Relaxed point defects in TaSb17Li6O48 (C2/m)

Each is one defect in a periodic cell, named by the atoms that it adds and removes. Nearby atoms may have rearranged, and its site needn't be the most stable one. Unless it was free, the lattice is the bulk crystal's, which may come from another functional.

O in place of one Ta atom (Li6O49Sb17, charge -4, atomic moments summing to 0.9 μB), loosely relaxed in r2SCAN:
72
Lattice="9.3273 0 0.0099 -0.3254 0 9.323 4.6636 -9.2589 0.005" pbc="T T T"
Li 4.681 -6.294 0.04
Sb 9.337 -6.146 0.016
Sb 4.666 -3.117 0.029
Li 4.663 0 0.032
Li 9.448 -3.065 0.115
O 10.238 -7.635 0.911
O 10.258 -4.679 0.927
O 5.592 -4.586 0.918
O 5.578 -1.625 0.91
O 5.608 -7.601 0.986
O 0.961 -1.711 1.022
O 3.214 -6.16 1.436
O 7.873 -3.083 1.444
O 7.934 -9.252 1.478
O 7.924 -6.088 1.502
O 3.27 -3.161 1.506
O 7.767 0 1.576
Sb 6.871 -7.788 2.289
Sb 11.628 -7.662 2.32
Sb 6.951 -1.583 2.335
Sb 2.224 -1.451 2.304
Sb 11.602 -4.709 2.358
Sb 6.929 -4.546 2.353
O 10.615 -9.252 3.274
O 6.03 -9.247 3.334
O 10.665 -6.194 3.255
O 6.053 -6.09 3.32
O 10.73 -3.175 3.338
O 5.996 -3.058 3.253
O 8.268 -7.719 3.727
O 3.669 -4.668 3.727
O 3.597 -1.501 3.728
O 12.963 -7.638 3.78
O 8.298 -4.573 3.764
O 8.294 -1.619 3.782
Sb 9.115 -9.229 4.632
Li 4.462 -3.073 4.631
Li 4.526 -9.257 4.666
Li 9.17 -6.186 4.688
Sb 4.508 -6.147 4.678
Sb 9.192 -3.099 4.672
O 5.305 -1.517 5.537
O 10.059 -7.786 5.607
O 5.348 -7.635 5.625
O 5.372 -4.668 5.623
O 9.994 -4.575 5.645
O 0.712 -1.617 5.603
O 2.91 -6.075 5.963
O 7.651 -0.063 6.042
O 7.698 -9.248 6.076
O 7.667 -6.225 6.11
O 3.006 -3.071 6.082
O 7.624 -3.132 6.064
Sb 6.652 -1.497 6.908
Sb 11.454 -7.795 7.022
Sb 6.769 -4.725 7.002
Sb 2.089 -4.559 7.001
Sb 2.085 -1.59 7.03
Sb 6.69 -7.681 7.078
O 10.402 -6.107 7.835
O 1.269 -0.028 7.832
O 5.833 -6.144 7.949
O 5.801 -3.134 7.856
O 10.494 -3.09 7.93
O 5.786 -0.044 7.882
O 12.762 -7.424 8.227
O 8.093 -1.77 8.291
O 8.126 -7.639 8.439
O 8.122 -4.65 8.422
O 3.456 -4.576 8.41
O 3.501 -1.627 8.405
O 8.328 -0.535 8.78

O in place of one Sb atom (Li6O49Sb16Ta, charge +1), loosely relaxed in r2SCAN:
72
Lattice="9.3273 0 0.0099 -0.3254 0 9.323 4.6636 -9.2589 0.005" pbc="T T T"
Sb 9.336 -6.153 0.041
Li 9.317 -3.069 0.032
Li 9.42 -9.228 0.08
Li 4.737 -6.214 0.093
Ta 9.305 -0.012 0.077
O 5.636 -7.829 0.929
O 10.261 -7.64 0.915
O 5.59 -4.75 0.919
O 10.222 -4.666 0.938
O 5.565 -1.417 0.941
O 0.905 -1.439 0.966
O 3.211 -6.143 1.414
O 7.834 -3.063 1.406
O 3.245 -0.038 1.438
O 12.53 -9.202 1.498
O 7.881 -6.209 1.479
O 3.108 -3.084 1.568
Sb 2.278 -4.654 2.346
Sb 6.872 -4.577 2.285
Sb 6.849 -1.587 2.303
Sb 6.962 -7.807 2.36
Sb 11.592 -7.611 2.362
Sb 2.291 -1.513 2.367
O 5.939 -3.095 3.22
O 10.682 -9.199 3.272
O 6.038 -6.222 3.266
O 10.647 -6.14 3.256
O 10.597 -3.082 3.287
O 1.349 -0.014 3.268
O 8.216 -4.596 3.689
O 8.209 -1.563 3.693
O 8.304 -7.773 3.784
O 12.951 -7.638 3.783
O 3.615 -4.699 3.797
O 3.615 -1.473 3.818
Li 13.782 -9.232 4.624
Li 9.119 -6.181 4.627
Li 4.518 -3.089 4.642
Sb 9.068 -3.08 4.566
Sb 9.203 -9.251 4.691
Sb 4.547 -6.167 4.676
O 9.935 -4.583 5.503
O 0.608 -1.571 5.486
O 10.035 -7.735 5.637
O 5.392 -4.678 5.609
O 5.391 -1.497 5.587
O 5.369 -7.673 5.65
O 2.968 -3.074 6.048
O 7.701 -3.086 6.038
O 12.331 -9.249 6.063
O 7.685 -6.174 6.099
O 3.005 -6.124 6.157
O 3.02 -0.024 6.159
Sb 1.936 -1.585 6.836
Sb 11.26 -4.558 6.854
Sb 11.423 -7.795 7.022
Sb 6.76 -7.631 7.043
Sb 6.774 -4.674 7.012
Sb 6.77 -1.493 6.984
O 5.983 -3.079 7.826
O 5.806 -6.146 7.94
O 10.55 -6.122 7.908
O 10.439 -3.067 7.86
O 1.245 -0.039 7.9
O 5.789 -0.024 7.897
O 12.788 -7.8 8.403
O 8.15 -7.656 8.426
O 8.176 -4.684 8.393
O 3.45 -4.242 8.386
O 3.461 -1.928 8.386
O 8.161 -1.421 8.359
O 3.992 -3.082 8.755

O in place of one Sb atom (Li6O49Sb16Ta, charge -1), loosely relaxed in r2SCAN:
72
Lattice="9.3273 0 0.0099 -0.3254 0 9.323 4.6636 -9.2589 0.005" pbc="T T T"
Li 4.687 -6.202 0.036
Sb 9.311 -6.169 0.029
Li 4.533 -0.05 0.123
O 10.265 -7.686 0.86
O 10.23 -4.689 0.93
O 5.554 -7.781 0.962
O 5.501 -4.599 1.008
O 5.514 -1.596 0.961
O 0.946 -1.452 0.991
O 3.215 -6.183 1.445
O 7.823 -3.077 1.405
O 7.83 -6.172 1.462
O 3.198 -3.091 1.497
O 3.251 -0.006 1.524
O 7.804 -0.011 1.486
Sb 6.874 -7.786 2.315
Sb 11.595 -7.65 2.334
Sb 6.902 -1.62 2.349
Sb 11.581 -4.698 2.35
Sb 6.917 -4.548 2.35
Sb 2.287 -1.499 2.387
O 10.639 -9.23 3.243
O 10.63 -6.198 3.231
O 6.014 -6.172 3.255
O 5.994 -3.082 3.304
O 10.696 -3.091 3.269
O 1.393 -0.009 3.323
O 8.255 -7.664 3.731
O 8.353 -4.585 3.671
O 8.301 -1.595 3.731
O 12.927 -7.691 3.802
O 3.603 -4.709 3.766
O 3.689 -1.489 3.833
Sb 9.097 -9.133 4.62
Li -0.075 -0.054 4.578
Sb 4.516 -6.186 4.672
Li 9.145 -6.109 4.677
Li 4.503 -3.169 4.679
Sb 9.096 -3.102 4.745
O 5.309 -7.699 5.648
O 10.036 -7.72 5.593
O 5.345 -4.714 5.599
O 10.127 -4.584 5.557
O 0.742 -1.588 5.564
O 5.457 -1.352 5.628
O 7.69 -3.221 6.047
O 7.463 -0.095 6.044
O 7.677 -9.215 6.108
O 2.992 -6.156 6.115
O 7.658 -6.16 6.091
O 3.075 -3.049 6.12
O 6.434 -0.986 6.641
Sb 11.39 -7.683 7.003
Sb 6.736 -7.592 7.028
Sb 6.745 -4.607 7.016
Sb 2.09 -4.506 7.006
Sb 2.088 -1.584 6.998
O 5.79 -0.145 7.656
O 5.863 -9.241 7.873
O 5.819 -6.152 7.946
O 10.47 -6.148 7.875
O 5.76 -3.209 7.923
O 10.44 -3.051 7.893
O 12.702 -7.828 8.38
O 8.16 -7.688 8.405
O 8.138 -4.7 8.432
O 8.155 -1.437 8.445
O 3.361 -4.599 8.478
O 3.415 -1.597 8.452
Sb 4.401 -3.112 9.278
Li 8.947 -3.062 9.285
Ta 8.96 -0.117 9.287

O in place of one Sb atom (Li6O49Sb16Ta, charge -3), loosely relaxed in r2SCAN:
72
Lattice="9.3273 0 0.0099 -0.3254 0 9.323 4.6636 -9.2589 0.005" pbc="T T T"
Li 4.668 -6.226 0.022
Li 4.596 -0.047 0.053
O 10.237 -7.686 0.908
O 10.221 -4.688 0.939
O 5.565 -7.777 0.96
O 5.522 -1.619 0.957
O 0.938 -1.462 0.982
O 5.472 -4.613 1.057
O 3.174 -6.163 1.391
O 7.852 -6.162 1.449
O 7.821 -3.092 1.393
O 3.191 -3.088 1.48
O 3.245 -0.01 1.481
O 7.81 -0.013 1.478
Sb 6.892 -7.782 2.309
Sb 11.614 -7.645 2.325
Sb 11.587 -4.691 2.347
Sb 6.922 -1.617 2.342
Sb 6.929 -4.559 2.353
Sb 2.275 -1.485 2.374
O 10.673 -9.246 3.238
O 6.048 -6.151 3.255
O 10.667 -6.194 3.253
O 6.024 -3.071 3.314
O 10.701 -3.098 3.26
O 1.381 -0.002 3.306
O 3.725 -7.617 3.636
O 8.274 -7.704 3.713
O 3.637 -4.679 3.734
O 8.363 -4.582 3.676
O 8.346 -1.61 3.692
O 3.677 -1.481 3.792
Li 4.534 -9.249 4.662
Sb 9.137 -9.161 4.654
Sb 4.513 -6.162 4.677
Li 9.163 -6.133 4.681
Li 4.531 -3.107 4.74
Sb 9.092 -3.093 4.756
O 5.449 -7.626 5.547
O 0.785 -1.608 5.537
O 10.014 -7.701 5.561
O 5.393 -4.691 5.572
O 10.105 -4.589 5.556
O 5.118 -1.369 5.835
O 12.476 -9.033 5.865
O 7.621 -9.206 6.099
O 7.714 -6.158 6.123
O 3.022 -6.121 6.104
O 7.686 -3.206 6.06
O 3.056 -3.111 6.13
Sb 11.509 -7.874 6.881
Sb 6.747 -7.606 7.013
Sb 2.065 -4.574 7.019
Sb 6.77 -4.626 7.006
Sb 2.104 -1.613 6.985
O 5.955 -1.119 7
O 10.23 -9.214 7.742
O 5.803 -6.169 7.909
O 10.497 -6.209 7.852
O 10.436 -3.069 7.887
O 1.195 -0.003 7.858
O 5.782 -3.338 8.012
O 12.696 -7.819 8.45
O 8.162 -4.707 8.424
O 3.423 -1.626 8.444
O 8.095 -7.675 8.454
O 3.342 -4.608 8.499
O 8.114 -1.442 8.478
Ta 8.953 -0.097 9.244
Sb 9.035 -6.181 9.312
Sb 4.389 -3.141 9.298
Li 8.945 -3.051 9.284

O in place of one Sb atom (Li6O49Sb16Ta, charge -5), loosely relaxed in r2SCAN:
72
Lattice="9.3273 0 0.0099 -0.3254 0 9.323 4.6636 -9.2589 0.005" pbc="T T T"
O 5.173 -3.72 0.665
O 5.608 -7.773 0.913
O 10.242 -7.663 0.901
O 5.785 -4.928 0.918
O 10.201 -4.71 0.89
O 0.883 -1.402 0.904
O 5.733 -1.269 0.916
O 7.883 -9.242 1.448
O 3.21 -6.179 1.421
O 12.62 -9.155 1.528
O 7.929 -6.239 1.51
O 3.061 -3.071 1.501
O 7.936 -3.104 1.465
Sb 6.926 -7.799 2.348
Sb 11.575 -7.641 2.335
Sb 2.275 -4.659 2.268
Sb 6.892 -1.609 2.278
Sb 2.284 -1.494 2.291
Sb 7.015 -4.568 2.401
O 10.654 -6.136 3.22
O 1.329 -0.022 3.24
O 10.704 -9.187 3.31
O 6.041 -6.231 3.293
O 6.007 -3.116 3.253
O 10.609 -3.073 3.268
O 8.296 -7.742 3.738
O 12.953 -7.659 3.736
O 3.629 -4.695 3.713
O 8.254 -1.588 3.731
O 3.629 -1.47 3.735
O 8.326 -4.59 3.813
Sb 9.157 -9.237 4.652
Sb 4.48 -6.177 4.658
Li 9.193 -6.143 4.693
Li 4.469 -3.082 4.66
Sb 9.19 -3.041 4.709
Li 9.137 -0.003 4.662
O 10.026 -7.737 5.548
O 5.38 -4.688 5.543
O 5.361 -7.664 5.567
O 10.057 -4.577 5.608
O 0.74 -1.528 5.593
O 5.354 -1.476 5.555
O 7.628 -9.168 6.019
O 2.951 -6.231 5.998
O 2.969 -3.07 6.021
O 7.668 -6.137 6.095
O 7.701 -3.066 6.077
O 7.634 -0.029 6.081
Sb 11.382 -7.773 6.954
Sb 6.731 -7.63 6.972
Sb 6.699 -4.658 7.016
Sb 2.082 -4.528 7.029
Sb 2.118 -1.593 7.036
Sb 6.655 -1.493 7.039
O 5.727 -9.159 7.819
O 10.392 -9.213 7.84
O 10.356 -6.251 7.801
O 5.873 -3.091 7.799
O 5.753 -6.176 7.856
O 10.361 -3.047 7.852
O 12.699 -7.787 8.396
O 8.033 -7.668 8.435
O 3.3 -4.792 8.354
O 8.082 -4.709 8.424
O 3.359 -1.412 8.361
O 8.056 -1.394 8.423
Li 4.229 -6.128 9.212
Ta 4.328 -9.209 9.318
Sb 8.993 -6.207 9.303
Li 8.992 -3.073 9.307
Li 4.302 -0.113 9.305

O in place of one Sb atom (Li6O49Sb16Ta, charge -2, atomic moments summing to 0.9 μB), loosely relaxed in r2SCAN:
72
Lattice="9.3273 0 0.0099 -0.3254 0 9.323 4.6636 -9.2589 0.005" pbc="T T T"
Li 4.672 -6.216 0.036
Li 4.585 -0.059 0.067
O 10.25 -7.689 0.885
O 10.222 -4.692 0.933
O 5.558 -7.779 0.963
O 5.486 -4.608 1.033
O 5.514 -1.612 0.964
O 0.936 -1.456 0.984
O 3.19 -6.17 1.422
O 7.821 -3.085 1.401
O 7.84 -6.17 1.455
O 3.19 -3.091 1.486
O 3.247 -0.009 1.498
O 7.804 -0.015 1.486
Sb 6.884 -7.787 2.312
Sb 11.603 -7.65 2.33
Sb 6.909 -1.62 2.348
Sb 11.578 -4.693 2.351
Sb 6.924 -4.557 2.352
Sb 2.276 -1.491 2.376
O 10.647 -6.198 3.244
O 10.661 -9.243 3.253
O 6.032 -6.161 3.257
O 6.008 -3.081 3.309
O 10.691 -3.095 3.26
O 1.384 -0.005 3.314
O 8.264 -7.687 3.723
O 12.996 -7.648 3.718
O 8.358 -4.588 3.674
O 8.315 -1.607 3.72
O 3.616 -4.688 3.752
O 3.672 -1.489 3.807
Sb 9.11 -9.155 4.636
Li -0.105 -0.031 4.612
Sb 4.513 -6.167 4.672
Li 9.156 -6.129 4.683
Li 4.515 -3.134 4.706
Sb 9.094 -3.104 4.752
O 0.767 -1.605 5.547
O 5.368 -7.661 5.602
O 10.038 -7.728 5.574
O 5.367 -4.699 5.586
O 10.117 -4.592 5.557
O 5.259 -1.368 5.756
O 12.47 -9.058 5.953
O 7.642 -9.212 6.104
O 7.68 -6.158 6.105
O 3.007 -6.145 6.116
O 7.686 -3.215 6.055
O 3.064 -3.081 6.129
O 6.212 -1.054 6.751
Sb 11.447 -7.778 6.96
Sb 6.74 -7.597 7.021
Sb 6.751 -4.615 7.015
Sb 2.077 -4.542 7.013
Sb 2.09 -1.603 6.995
O 5.695 -0.07 7.684
O 5.855 -9.25 7.866
O 5.81 -6.16 7.932
O 10.481 -6.184 7.859
O 10.432 -3.065 7.891
O 5.758 -3.265 7.964
O 12.686 -7.807 8.448
O 8.133 -7.687 8.423
O 8.147 -4.706 8.428
O 3.416 -1.614 8.448
O 3.345 -4.608 8.494
O 8.128 -1.434 8.458
Sb 9.006 -6.178 9.332
Sb 4.388 -3.13 9.292
Li 8.941 -3.055 9.285
Ta 8.95 -0.102 9.264

O in place of one Sb atom (Li6O49Sb16Ta, charge -4, atomic moments summing to 0.9 μB), loosely relaxed in r2SCAN:
72
Lattice="9.3273 0 0.0099 -0.3254 0 9.323 4.6636 -9.2589 0.005" pbc="T T T"
O 5.177 -3.639 0.711
O 5.606 -7.771 0.91
O 10.231 -7.655 0.907
O 5.722 -4.849 0.906
O 10.186 -4.711 0.9
O 0.89 -1.402 0.91
O 5.748 -1.268 0.924
O 7.883 -9.245 1.449
O 3.206 -6.169 1.42
O 12.624 -9.155 1.537
O 7.897 -6.214 1.497
O 3.039 -3.09 1.498
O 7.924 -3.122 1.46
Sb 6.92 -7.8 2.343
Sb 11.579 -7.635 2.332
Sb 11.579 -4.67 2.295
Sb 6.903 -1.61 2.291
Sb 2.289 -1.501 2.292
Sb 7.031 -4.573 2.421
O 10.647 -6.146 3.232
O 1.335 -0.028 3.24
O 10.708 -9.183 3.309
O 6.032 -6.204 3.257
O 6.011 -3.13 3.255
O 10.613 -3.075 3.271
O 8.288 -7.741 3.735
O 12.964 -7.655 3.73
O 3.625 -4.691 3.712
O 8.267 -1.599 3.735
O 3.641 -1.475 3.724
O 8.341 -4.594 3.821
Sb 9.156 -9.238 4.65
Sb 4.472 -6.173 4.659
Li 9.197 -6.149 4.702
Li 4.469 -3.083 4.667
Sb 9.199 -3.045 4.72
Li 9.143 -0.002 4.663
O 10.018 -7.741 5.549
O 5.381 -4.692 5.538
O 5.357 -1.478 5.548
O 5.371 -7.654 5.556
O 10.062 -4.577 5.608
O 0.739 -1.532 5.594
O 7.629 -9.174 6.021
O 2.942 -6.236 6.003
O 2.971 -3.071 6.017
O 7.675 -6.14 6.093
O 7.702 -3.069 6.078
O 7.634 -0.033 6.075
Sb 11.376 -7.784 6.953
Sb 6.735 -7.631 6.972
Sb 6.706 -4.665 7.004
Sb 2.092 -4.526 7.032
Sb 2.123 -1.604 7.04
Sb 6.655 -1.493 7.032
O 5.732 -9.161 7.813
O 10.385 -9.222 7.838
O 10.367 -6.244 7.801
O 5.875 -3.099 7.779
O 5.763 -6.175 7.86
O 10.363 -3.057 7.854
O 3.327 -4.789 8.341
O 12.69 -7.803 8.395
O 8.039 -7.666 8.438
O 8.074 -4.708 8.431
O 3.355 -1.418 8.373
O 8.053 -1.396 8.419
Li 4.217 -6.15 9.189
Ta 4.328 -9.217 9.313
Sb 8.997 -6.202 9.298
Li 8.998 -3.076 9.303
Li 4.308 -0.119 9.309

Li in place of one O atom (Li7O47Sb17Ta, charge +1), loosely relaxed in r2SCAN:
72
Lattice="9.3273 0 0.0099 -0.3254 0 9.323 4.6636 -9.2589 0.005" pbc="T T T"
O 5.595 -7.827 0.892
O 10.17 -7.63 0.891
O 10.181 -4.711 0.865
O 5.577 -4.574 0.874
O 5.554 -1.594 0.905
O 0.913 -1.446 0.925
O 3.296 -6.195 1.336
O 7.83 -6.172 1.421
O 7.871 -3.052 1.41
O 3.229 -0.031 1.444
O 12.494 -9.238 1.469
O 3.176 -3.121 1.475
Sb 11.588 -7.626 2.247
Sb 11.581 -4.749 2.249
Sb 6.944 -7.796 2.297
Sb 6.941 -4.55 2.278
Sb 6.896 -1.615 2.343
Sb 2.246 -1.471 2.364
O 6.027 -6.171 3.191
O 5.972 -3.128 3.229
O 10.658 -3.064 3.198
O 5.991 -0.02 3.188
O 5.976 -9.219 3.252
O 8.331 -7.729 3.702
O 8.339 -4.606 3.683
O 8.267 -1.609 3.75
O 3.604 -1.482 3.772
O 12.767 -7.541 3.86
O 3.454 -4.808 3.851
Sb 9.19 -9.239 4.633
Li 11.147 -6.149 4.638
Sb 9.189 -3.099 4.634
Sb 4.597 -6.174 4.662
Li 8.77 -6.165 4.728
Li 4.473 -3.075 4.658
Li 9.136 -0.018 4.662
O 10.13 -7.676 5.473
O 10.13 -4.653 5.49
O 0.747 -1.614 5.541
O 5.397 -1.481 5.533
O 5.392 -7.697 5.561
O 5.396 -4.654 5.563
O 12.351 -9.252 6.065
O 7.697 -9.237 6.096
O 3.008 -6.167 6.139
O 7.642 -6.174 6.118
O 3.051 -3.102 6.092
O 7.68 -3.108 6.092
Sb 6.746 -1.474 6.948
Sb 11.412 -7.801 7.011
Sb 6.724 -7.669 7.003
Sb 6.714 -4.687 7.012
Sb 2.088 -4.545 7.027
Sb 2.107 -1.613 6.957
O 10.468 -6.175 7.846
O 5.81 -3.068 7.843
O 1.164 -0.026 7.835
O 5.746 -0.003 7.831
O 5.767 -6.186 7.881
O 10.426 -3.073 7.861
O 12.753 -7.824 8.41
O 8.081 -7.682 8.406
O 8.08 -4.662 8.4
O 3.43 -4.572 8.439
O 3.421 -1.603 8.415
O 8.073 -1.438 8.382
Li 4.382 -6.192 9.279
Sb 8.962 -6.172 9.266
Sb 4.338 -3.076 9.323
Li 8.983 -3.062 9.309
Li 4.315 -0.023 9.309
Ta 9.013 -0.027 9.315

Li in place of one O atom (Li7O47Sb17Ta, charge +3), loosely relaxed in r2SCAN:
72
Lattice="9.3273 0 0.0099 -0.3254 0 9.323 4.6636 -9.2589 0.005" pbc="T T T"
O 5.549 -7.825 0.906
O 5.512 -4.57 0.908
O 5.6 -1.578 0.88
O 0.94 -1.456 0.918
O 10.164 -4.749 1.049
O 10.151 -7.595 1.064
O 7.88 -9.252 1.446
O 3.174 -6.194 1.438
O 7.8 -6.171 1.42
O 7.856 -3.105 1.399
O 3.265 -2.961 1.429
O 7.914 -0.118 1.424
Sb 11.714 -7.841 2.145
Sb 2.406 -4.525 2.108
Sb 6.919 -7.777 2.296
Sb 6.915 -4.572 2.288
Sb 6.902 -1.679 2.343
Sb 2.234 -1.401 2.383
O 5.951 -6.172 3.184
O 5.946 -3.148 3.24
O 10.706 -3.089 3.154
O 6.026 -0.018 3.154
O 5.946 -9.184 3.268
O 8.337 -7.709 3.687
O 8.338 -4.63 3.68
O 8.283 -1.641 3.739
O 12.592 -7.51 3.849
O 3.254 -4.856 3.827
O 3.6 -1.458 3.777
Sb 9.191 -9.213 4.634
Sb 9.19 -3.128 4.633
Sb 4.542 -6.176 4.673
Li 8.75 -6.173 4.726
Li 11.115 -6.139 4.687
Li 4.5 -3.039 4.693
Li 9.158 -0.057 4.703
O 5.361 -7.688 5.545
O 10.126 -7.664 5.485
O 5.375 -4.665 5.526
O 10.118 -4.662 5.512
O 0.785 -1.642 5.5
O 5.414 -1.46 5.508
O 7.698 -9.216 6.079
O 12.367 -9.235 6.066
O 7.654 -6.177 6.116
O 3.079 -3.139 6.102
O 7.68 -3.123 6.08
O 3.004 -6.165 6.154
Sb 2.144 -1.622 6.922
Sb 6.761 -1.464 6.924
Sb 11.417 -7.804 7.03
Sb 6.733 -7.663 6.99
Sb 6.729 -4.691 6.99
Sb 2.083 -4.543 7.051
O 5.833 -3.081 7.808
O 1.192 -0.025 7.8
O 5.753 -0.008 7.835
O 5.776 -6.177 7.871
O 10.483 -6.174 7.914
O 10.437 -3.053 7.866
O 8.098 -1.451 8.348
O 8.099 -7.676 8.425
O 8.112 -4.67 8.409
O 3.467 -1.582 8.366
O 12.727 -7.827 8.463
O 3.375 -4.56 8.522
Ta -0.242 -0.06 9.234
Li 4.384 -6.192 9.273
Sb 8.958 -6.173 9.302
Li 8.949 -3.053 9.293
Sb 4.402 -3.044 9.261
Li 4.291 -0.023 9.31

Li in place of one O atom (Li7O47Sb17Ta, charge -1), loosely relaxed in r2SCAN:
72
Lattice="9.3273 0 0.0099 -0.3254 0 9.323 4.6636 -9.2589 0.005" pbc="T T T"
Sb 9.333 -6.164 0.012
Sb 4.682 -3.085 0.028
Li 9.311 -3.072 0.038
O 5.56 -7.826 0.905
O 10.234 -7.68 0.878
O 5.557 -4.605 0.907
O 5.59 -1.605 0.902
O 10.188 -4.657 0.957
O 0.908 -1.469 0.954
O 3.217 -6.21 1.441
O 7.829 -6.161 1.449
O 7.873 -3.092 1.429
O 3.207 -0.032 1.445
O 3.197 -3.092 1.505
O 7.881 -0.012 1.495
Sb 6.901 -7.809 2.317
Sb 11.569 -7.695 2.306
Sb 11.587 -4.704 2.289
Sb 6.909 -4.564 2.307
Sb 6.925 -1.635 2.349
Sb 2.247 -1.469 2.382
O 6.024 -0.041 3.131
O 5.951 -6.162 3.186
O 10.546 -6.202 3.158
O 5.932 -3.115 3.193
O 10.665 -3.125 3.233
O 1.258 0 3.242
O 8.197 -7.75 3.719
O 3.493 -4.741 3.808
O 8.242 -4.575 3.756
O 8.284 -1.657 3.763
O 3.584 -1.495 3.8
O 12.763 -7.573 3.899
Li 8.739 -6.165 4.552
Sb 4.57 -6.15 4.702
Li 4.456 -3.11 4.657
Sb 9.184 -3.131 4.685
Sb 4.547 -0.032 4.743
Li 9.131 -0.036 4.689
Li 11.216 -6.035 4.81
O 5.541 -4.668 5.5
O 5.45 -1.742 5.543
O 5.398 -7.687 5.573
O 10.119 -4.655 5.562
O 0.743 -1.652 5.567
O 7.71 -0.171 6.069
O 7.737 -6.25 6.158
O 3.179 -5.957 6.166
O 7.759 -3.192 6.178
O 3.036 -3.094 6.172
O 2.915 -0.048 6.193
Sb 11.313 -7.904 6.905
Sb 6.722 -7.708 7.038
Sb 6.767 -4.751 7.023
Sb 2.06 -1.629 7.035
Sb 6.731 -1.58 6.964
Sb 2.098 -4.548 7.107
O 5.709 -0.163 7.833
O 5.752 -6.21 7.873
O 5.824 -3.175 7.89
O 10.397 -3.077 7.922
O 1.119 -0.026 7.906
O 10.469 -6.032 8.001
O 12.675 -7.912 8.389
O 8.056 -1.503 8.437
O 8.079 -7.667 8.462
O 8.048 -4.695 8.482
O 3.412 -4.567 8.541
O 3.391 -1.63 8.484
Li 4.317 -6.211 9.31
Li 4.329 -0.026 9.316
Ta 8.951 -0.037 9.312

Li in place of one O atom (Li7O47Sb17Ta, charge -3), loosely relaxed in r2SCAN:
72
Lattice="9.3273 0 0.0099 -0.3254 0 9.323 4.6636 -9.2589 0.005" pbc="T T T"
Ta 4.647 -9.222 0.014
Li 4.645 -6.164 0.026
Li 4.654 -0.025 0.026
O 10.152 -4.753 0.798
O 5.662 -4.583 0.824
O 5.684 -1.573 0.8
O 0.862 -1.432 0.797
O 5.563 -7.776 0.907
O 10.227 -7.704 0.862
O 3.319 -3.025 1.337
O 7.821 -6.221 1.447
O 12.494 -9.24 1.469
O 3.157 -6.147 1.472
O 7.943 -3.069 1.524
O 3.158 -0.065 1.52
Sb 11.546 -7.65 2.333
Sb 6.904 -4.575 2.322
Sb 6.878 -1.598 2.325
Sb 6.897 -7.806 2.362
Sb 11.429 -4.678 2.358
Sb 2.12 -1.555 2.4
O 5.896 -3.091 3.143
O 5.883 -0.003 3.142
O 5.874 -9.168 3.245
O 10.523 -6.3 3.217
O 5.925 -6.184 3.168
O 8.215 -7.784 3.808
O 12.878 -7.656 3.789
O 8.119 -4.67 3.798
O 8.038 -1.445 3.84
O 3.608 -4.697 3.875
O 3.572 -1.526 3.897
Li 2.541 -3.232 4.512
Sb 9.175 -3.016 4.497
Li 4.486 -9.231 4.667
Sb 4.498 -6.188 4.67
Li 9.176 -6.168 4.654
Li 4.816 -3.093 4.688
Sb 4.487 -0.009 4.672
O 10.24 -4.551 5.55
O 10.064 -7.775 5.55
O 5.408 -7.665 5.563
O 5.453 -4.699 5.568
O 5.453 -1.49 5.553
O 0.763 -1.519 5.671
O 12.385 -9.233 6.096
O 7.75 -6.191 6.12
O 7.706 -3.088 6.1
O 7.699 -9.23 6.167
O 3.05 -6.205 6.16
O 3.099 -3.065 6.203
Sb 11.398 -7.789 6.978
Sb 6.748 -7.641 6.981
Sb 6.776 -4.699 6.975
Sb 6.782 -1.479 6.964
Sb 2.089 -4.575 7.056
Sb 2.073 -1.586 7.06
O 5.824 -3.09 7.834
O 5.775 -0.01 7.838
O 5.834 -9.204 7.902
O 5.799 -6.181 7.876
O 10.45 -6.213 7.852
O 10.485 -3.087 7.964
O 12.707 -7.783 8.414
O 8.066 -7.711 8.431
O 8.072 -4.692 8.406
O 3.481 -4.611 8.406
O 3.484 -1.546 8.387
O 8.077 -1.45 8.391
Sb 8.96 -6.228 9.301
Sb 4.355 -3.072 9.313
Li 8.978 -3.088 9.307

Li in place of one O atom (Li7O47Sb17Ta, charge +2, atomic moments summing to 0.7 μB), loosely relaxed in r2SCAN:
72
Lattice="9.3273 0 0.0099 -0.3254 0 9.323 4.6636 -9.2589 0.005" pbc="T T T"
O 5.572 -7.823 0.904
O 10.162 -4.724 0.941
O 5.55 -4.576 0.886
O 5.568 -1.589 0.894
O 0.922 -1.45 0.924
O 10.154 -7.614 0.961
O 3.234 -6.188 1.38
O 7.81 -6.169 1.418
O 3.209 -3.056 1.449
O 7.863 -3.077 1.403
O 3.216 -0.009 1.44
O 7.859 -0.04 1.448
Sb 11.644 -7.73 2.203
Sb 2.317 -4.632 2.189
Sb 6.928 -7.783 2.305
Sb 6.925 -4.555 2.286
Sb 6.894 -1.652 2.347
Sb 2.242 -1.441 2.373
O 5.991 -6.169 3.188
O 5.956 -3.137 3.235
O 10.673 -3.071 3.184
O 6.004 -0.021 3.172
O 5.965 -9.208 3.262
O 8.332 -7.718 3.7
O 8.337 -4.621 3.683
O 8.271 -1.624 3.748
O 3.606 -1.47 3.769
O 12.691 -7.52 3.862
O 3.374 -4.828 3.85
Sb 9.187 -9.227 4.634
Sb 9.184 -3.115 4.635
Sb 4.582 -6.173 4.67
Li 8.772 -6.168 4.731
Li 11.154 -6.154 4.659
Li 4.49 -3.053 4.68
Li 9.151 -0.045 4.691
O 10.131 -7.67 5.475
O 5.388 -4.658 5.55
O 10.129 -4.663 5.492
O 0.758 -1.631 5.529
O 5.404 -1.466 5.524
O 5.382 -7.693 5.553
O 7.693 -9.234 6.091
O 12.359 -9.243 6.07
O 7.654 -6.171 6.111
O 3.066 -3.119 6.091
O 7.679 -3.113 6.089
O 3.008 -6.167 6.151
Sb 2.123 -1.629 6.94
Sb 6.752 -1.47 6.936
Sb 11.411 -7.802 7.023
Sb 6.736 -7.66 6.99
Sb 6.726 -4.689 6.998
Sb 2.087 -4.539 7.035
O 5.822 -3.076 7.83
O 1.181 -0.024 7.817
O 5.749 -0.007 7.834
O 5.78 -6.183 7.873
O 10.475 -6.171 7.877
O 10.432 -3.068 7.867
O 12.738 -7.822 8.434
O 8.092 -7.682 8.408
O 8.093 -4.662 8.403
O 3.441 -1.596 8.392
O 8.084 -1.442 8.366
O 3.412 -4.571 8.465
Li 4.394 -6.193 9.265
Sb 8.955 -6.171 9.273
Sb 4.366 -3.067 9.292
Li 8.966 -3.055 9.303
Ta -0.276 -0.038 9.268
Li 4.3 -0.026 9.306
